Relaxed surfaces of Nb2Se (C2/m)

Miller indices refer to the conventional cell with roughly a = 14.0 Å, b = 3.4 Å, c = 9.3 Å, beta = 91.8°. A slab's termination, or an adsorbate's site, needn't be the most stable one. Unless it was free, the lattice is the bulk crystal's, which may come from another functional.

A (001) slab (8 Nb and 4 Se atoms), relaxed in r2SCAN with the first 6 atoms held:
12
Lattice="3.4332 0 0 -1.7166 7.0228 0 0 0 21.8421" pbc="T T F"
Se 1.717 5.332 6.232
Nb 0 3.37 6.482
Se 1.717 1.335 6.665
Nb 0 6.071 8.313
Nb 1.717 3.667 8.522
Nb 0 1.429 8.717
Nb 1.717 5.999 10.605
Nb 0 3.689 10.819
Nb 1.716 1.253 11.013
Se 0 6.007 12.663
Nb 1.717 3.981 12.85
Se 0 2.021 13.107

A (001) slab with H added as an adsorbate (1 H, 16 Nb and 8 Se atoms), relaxed in r2SCAN with the first 12 atoms held:
25
Lattice="6.8663 0 0 -1.7166 7.0228 0 0 0 21.8421" pbc="T T F"
Se 1.717 5.332 6.232
Se 5.15 5.332 6.232
Nb 0 3.37 6.482
Nb 3.433 3.37 6.482
Se 1.717 1.335 6.665
Se 5.15 1.335 6.665
Nb 0 6.071 8.313
Nb 3.433 6.071 8.313
Nb 1.717 3.667 8.522
Nb 5.15 3.667 8.522
Nb 0 1.429 8.717
Nb 3.433 1.429 8.717
H -0.001 0.83 10.532
Nb 1.716 5.991 10.636
Nb 5.149 5.95 10.653
Nb 0.008 3.689 10.839
Nb 3.426 3.696 10.834
Nb 1.784 1.25 11.091
Nb 5.082 1.254 11.092
Se 0.011 6.023 12.7
Se 3.424 6.019 12.699
Nb 1.708 3.982 12.877
Nb 5.158 3.986 12.864
Se 0.001 2.04 13.191
Se 3.434 2.029 13.158

A (001) slab with H added as an adsorbate (1 H, 16 Nb and 8 Se atoms), relaxed in r2SCAN with the first 12 atoms held:
25
Lattice="6.8663 0 0 -1.7166 7.0228 0 0 0 21.8421" pbc="T T F"
Se 1.717 5.332 6.232
Se 5.15 5.332 6.232
Nb 0 3.37 6.482
Nb 3.433 3.37 6.482
Se 1.717 1.335 6.665
Se 5.15 1.335 6.665
Nb 0 6.071 8.313
Nb 3.433 6.071 8.313
Nb 1.717 3.667 8.522
Nb 5.15 3.667 8.522
Nb 0 1.429 8.717
Nb 3.433 1.429 8.717
Nb 1.718 5.986 10.595
Nb 5.149 5.992 10.596
Nb -0.017 3.698 10.821
Nb 3.453 3.697 10.82
Nb 1.717 1.253 11.005
Nb 5.15 1.255 11.013
Se 0.004 5.991 12.637
Se 3.432 5.981 12.638
Nb 5.158 3.977 12.876
Nb 1.711 3.97 12.98
Se -0.001 2.01 13.093
Se 3.437 2.019 13.093
H 1.698 4.504 14.709
